Relaxed structures: Pnma Co2Si(001) on Pbcn MgNb2O6(010)

4 cells of Co2Si(001) on 1 of MgNb2O6(010), with [100] along [001]; the film is strained by +4.5% and −3.3% in the plane and +0.2% along its normal. The learned potential PET-MAD placed the film on the substrate, for up to three pairs of terminations. DFT then relaxed up to 6 Å on each side of the interface, with the rest of the substrate held and the rest of the film rigid, and the same atoms of each slab alone.

The interface (64 Co, 14 Mg, 28 Nb, 84 O and 32 Si atoms), relaxed in r2SCAN+rVV10:
222
Lattice="5.0143 0 0 0 14.1566 0 0 0 48" pbc="T T F"
O 0.018 1.332 7.379
O 2.479 12.821 7.381
O 2.7 3.507 7.519
O 4.681 5.862 7.546
O 2.834 8.294 7.541
O 4.818 10.651 7.521
Mg 1.251 7.076 8.05
Nb 1.281 2.305 8.188
Nb 1.22 11.848 8.195
Nb 3.724 4.78 8.609
Nb 3.792 9.37 8.606
Mg 3.756 14.154 8.621
O 0.283 3.611 9.136
O 2.144 5.727 9.131
O 0.36 8.429 9.129
O 2.223 10.541 9.138
O 2.195 1.081 9.155
O 0.307 13.076 9.161
O 4.62 1.171 10.348
O 4.645 5.752 10.308
O 2.875 8.401 10.304
O 2.895 12.981 10.344
O 2.84 3.604 10.406
O 4.681 10.553 10.408
Mg 1.252 0 10.684
Nb 1.215 4.846 10.816
Nb 1.291 9.312 10.814
Nb 3.757 2.258 11.5
Nb 3.764 11.9 11.499
Mg 3.76 7.078 11.618
O 0.381 3.473 11.894
O 2.065 5.968 11.937
O 0.443 8.188 11.936
O 2.128 10.684 11.892
O 2.158 1.335 11.982
O 0.349 12.822 11.984
O 4.654 1.344 13.169
O 4.572 5.958 13.214
O 2.949 8.199 13.214
O 2.867 12.812 13.169
O 2.911 3.456 13.271
O 4.611 10.701 13.271
Mg 1.254 7.078 13.507
Nb 1.264 2.256 13.617
Nb 1.244 11.901 13.617
Nb 3.771 4.822 14.363
Nb 3.751 9.334 14.363
Mg 3.761 0 14.474
O 0.403 3.622 14.709
O 2.104 10.534 14.709
O 2.065 1.121 14.767
O 2.147 5.734 14.812
O 0.36 8.423 14.812
O 0.442 13.036 14.767
O 4.654 5.734 16.011
O 2.867 8.423 16.011
O 4.572 1.121 16.056
O 2.911 3.622 16.113
O 4.611 10.534 16.113
O 2.949 13.036 16.056
Mg 1.254 0 16.349
Nb 1.264 4.822 16.46
Nb 1.244 9.334 16.46
Nb 3.771 2.256 17.205
Nb 3.751 11.901 17.205
Mg 3.761 7.078 17.316
O 0.403 3.456 17.552
O 2.065 5.958 17.609
O 0.442 8.199 17.609
O 2.104 10.701 17.552
O 2.147 1.344 17.654
O 0.36 12.812 17.654
O 4.654 1.344 18.853
O 4.572 5.958 18.898
O 2.949 8.199 18.898
O 2.867 12.812 18.853
O 2.911 3.456 18.956
O 4.611 10.701 18.956
Mg 1.254 7.078 19.191
Nb 1.264 2.256 19.302
Nb 1.244 11.901 19.302
Nb 3.771 4.822 20.047
Nb 3.751 9.334 20.047
Mg 3.761 0 20.158
O 0.403 3.622 20.394
O 2.104 10.534 20.394
O 2.065 1.121 20.451
O 2.147 5.734 20.496
O 0.36 8.423 20.496
O 0.442 13.036 20.451
O 4.567 1.11 21.705
O 4.658 5.743 21.709
O 2.871 8.435 21.721
O 2.933 13.002 21.71
O 2.903 3.625 21.777
O 4.613 10.537 21.81
Mg 1.244 14.155 22.014
Nb 1.226 9.317 22.143
Nb 1.263 4.833 22.154
Nb 3.741 2.231 22.849
Nb 3.73 11.91 22.895
Mg 3.752 7.106 23.068
O 0.384 3.439 23.201
O 2.129 1.326 23.279
O 2.081 5.95 23.324
O 0.444 8.212 23.316
O 2.083 10.692 23.291
O 0.326 12.856 23.347
O 4.637 1.28 24.494
O 2.835 12.849 24.471
O 2.868 3.42 24.56
O 4.614 6.039 24.633
O 2.875 8.247 24.727
O 4.631 10.69 24.668
Nb 1.223 2.251 24.94
Nb 1.212 11.84 24.903
Mg 1.244 7.106 24.985
Nb 3.741 4.779 25.593
Mg 3.764 14.113 25.737
O 0.314 3.567 25.898
Nb 3.61 9.414 25.891
O 2.149 1.067 26.037
O 2.247 5.766 26.18
O 2.224 10.899 26.231
O 0.318 8.472 26.302
O 0.258 12.793 26.268
Co 2.299 1.654 27.84
Co 2.453 12.073 27.844
Co 2.34 4.954 27.874
Co 2.618 8.536 27.939
Si 0.168 8.509 28.021
Si 0.012 12.244 27.976
Si 5.013 1.538 28.227
Si 0.003 5.017 28.229
Co 3.929 10.364 28.798
Co 3.813 6.829 28.943
Co 3.763 13.884 28.889
Co 3.724 3.261 28.983
Co 1.305 10.322 29.231
Co 1.235 13.865 29.246
Co 1.208 3.299 29.333
Co 1.257 6.835 29.263
Si 2.472 1.487 30.094
Si 2.508 5.056 30.121
Si 2.52 12.113 30.074
Si 2.493 8.595 30.174
Co 4.862 8.579 30.381
Co 4.868 12.122 30.363
Co 4.819 1.49 30.455
Co 4.826 5.042 30.474
Co 3.174 3.26 31.329
Co 3.191 6.814 31.32
Co 3.204 10.368 31.276
Co 3.178 13.884 31.298
Si 0.476 3.266 31.617
Si 0.494 6.827 31.597
Si 0.487 10.356 31.568
Si 0.484 13.873 31.595
Co 1.725 12.112 32.347
Co 1.719 1.489 32.363
Co 1.72 5.047 32.367
Co 1.718 8.599 32.371
Co 4.229 8.589 32.824
Co 4.231 12.12 32.818
Co 4.226 1.499 32.85
Co 4.226 5.047 32.856
Si 2.974 3.273 33.582
Si 2.974 6.812 33.582
Si 2.974 10.351 33.582
Si 2.974 13.89 33.582
Co 0.663 3.275 33.89
Co 0.663 6.814 33.89
Co 0.663 10.354 33.89
Co 0.663 13.893 33.89
Co 2.346 1.501 34.793
Co 2.346 5.04 34.793
Co 2.346 8.579 34.793
Co 2.346 12.118 34.793
Si 0.037 1.503 35.099
Si 0.037 5.042 35.099
Si 0.037 8.581 35.099
Si 0.037 12.12 35.099
Co 3.811 3.273 35.837
Co 3.811 6.812 35.837
Co 3.811 10.351 35.837
Co 3.811 13.891 35.837
Co 1.307 3.274 36.296
Co 1.307 6.813 36.296
Co 1.307 10.352 36.296
Co 1.307 13.891 36.296
Si 2.519 1.503 37.076
Si 2.519 5.043 37.076
Si 2.519 8.582 37.076
Si 2.519 12.121 37.076
Co 4.832 1.504 37.379
Co 4.832 5.043 37.379
Co 4.832 8.582 37.379
Co 4.832 12.122 37.379
Co 3.174 3.273 38.232
Co 3.174 6.812 38.232
Co 3.174 10.351 38.232
Co 3.174 13.89 38.232
Si 0.537 3.274 38.505
Si 0.537 6.813 38.505
Si 0.537 10.352 38.505
Si 0.537 13.891 38.505
Co 1.748 1.504 39.39
Co 1.748 5.043 39.39
Co 1.748 8.582 39.39
Co 1.748 12.121 39.39
Co 4.225 1.503 39.762
Co 4.225 5.042 39.762
Co 4.225 8.581 39.762
Co 4.225 12.12 39.762
Si 2.899 3.274 40.516
Si 2.899 6.813 40.516
Si 2.899 10.352 40.516
Si 2.899 13.891 40.516
Co 0.527 3.271 40.698
Co 0.527 6.81 40.698
Co 0.527 10.349 40.698
Co 0.527 13.888 40.698

The strained slab of Pnma Co2Si(001) alone (64 Co and 32 Si atoms), relaxed in r2SCAN+rVV10:
96
Lattice="5.0143 0 0 0 14.1566 0 0 0 25.92" pbc="T T F"
Co 2.329 1.515 6.556
Co 2.329 5.054 6.556
Co 2.329 8.593 6.556
Co 2.329 12.132 6.556
Si 4.958 1.515 6.739
Si 4.958 5.054 6.739
Si 4.958 8.593 6.739
Si 4.958 12.132 6.739
Co 3.69 3.284 7.543
Co 3.69 6.823 7.543
Co 3.69 10.362 7.543
Co 3.69 13.902 7.543
Co 1.136 3.284 7.843
Co 1.136 6.823 7.843
Co 1.136 10.362 7.843
Co 1.136 13.902 7.843
Si 2.383 1.515 8.758
Si 2.384 5.054 8.758
Si 2.383 8.593 8.758
Si 2.384 12.132 8.758
Co 4.761 1.515 9.04
Co 4.761 5.054 9.04
Co 4.761 8.593 9.04
Co 4.761 12.132 9.04
Co 3.118 3.284 9.927
Co 3.117 6.823 9.927
Co 3.118 10.362 9.927
Co 3.117 13.902 9.927
Si 0.418 3.284 10.205
Si 0.418 6.823 10.205
Si 0.418 10.362 10.205
Si 0.418 13.901 10.205
Co 1.642 1.514 10.988
Co 1.642 5.054 10.988
Co 1.642 8.593 10.988
Co 1.642 12.132 10.988
Co 4.155 1.515 11.459
Co 4.155 5.054 11.459
Co 4.155 8.593 11.459
Co 4.155 12.132 11.459
Si 2.896 3.283 12.202
Si 2.896 6.822 12.202
Si 2.896 10.361 12.202
Si 2.896 13.9 12.202
Co 0.585 3.286 12.51
Co 0.585 6.825 12.51
Co 0.585 10.364 12.51
Co 0.585 13.903 12.51
Co 2.267 1.511 13.413
Co 2.267 5.05 13.413
Co 2.267 8.589 13.413
Co 2.267 12.128 13.413
Si 4.973 1.513 13.72
Si 4.973 5.052 13.72
Si 4.973 8.591 13.72
Si 4.973 12.13 13.72
Co 3.732 3.283 14.457
Co 3.732 6.823 14.457
Co 3.732 10.362 14.457
Co 3.732 13.901 14.457
Co 1.229 3.284 14.916
Co 1.229 6.823 14.916
Co 1.229 10.362 14.916
Co 1.229 13.901 14.916
Si 2.44 1.514 15.696
Si 2.44 5.053 15.696
Si 2.44 8.592 15.696
Si 2.44 12.131 15.696
Co 4.754 1.514 15.999
Co 4.754 5.054 15.999
Co 4.754 8.593 15.999
Co 4.754 12.132 15.999
Co 3.095 3.283 16.852
Co 3.095 6.822 16.852
Co 3.095 10.362 16.852
Co 3.095 13.901 16.852
Si 0.459 3.284 17.125
Si 0.459 6.824 17.125
Si 0.459 10.363 17.125
Si 0.459 13.902 17.125
Co 1.67 1.514 18.01
Co 1.67 5.053 18.01
Co 1.67 8.593 18.01
Co 1.67 12.132 18.01
Co 4.146 1.513 18.382
Co 4.146 5.053 18.382
Co 4.146 8.592 18.382
Co 4.146 12.131 18.382
Si 2.821 3.284 19.136
Si 2.821 6.823 19.136
Si 2.821 10.362 19.136
Si 2.821 13.901 19.136
Co 0.449 3.281 19.318
Co 0.449 6.82 19.318
Co 0.449 10.36 19.318
Co 0.449 13.899 19.318
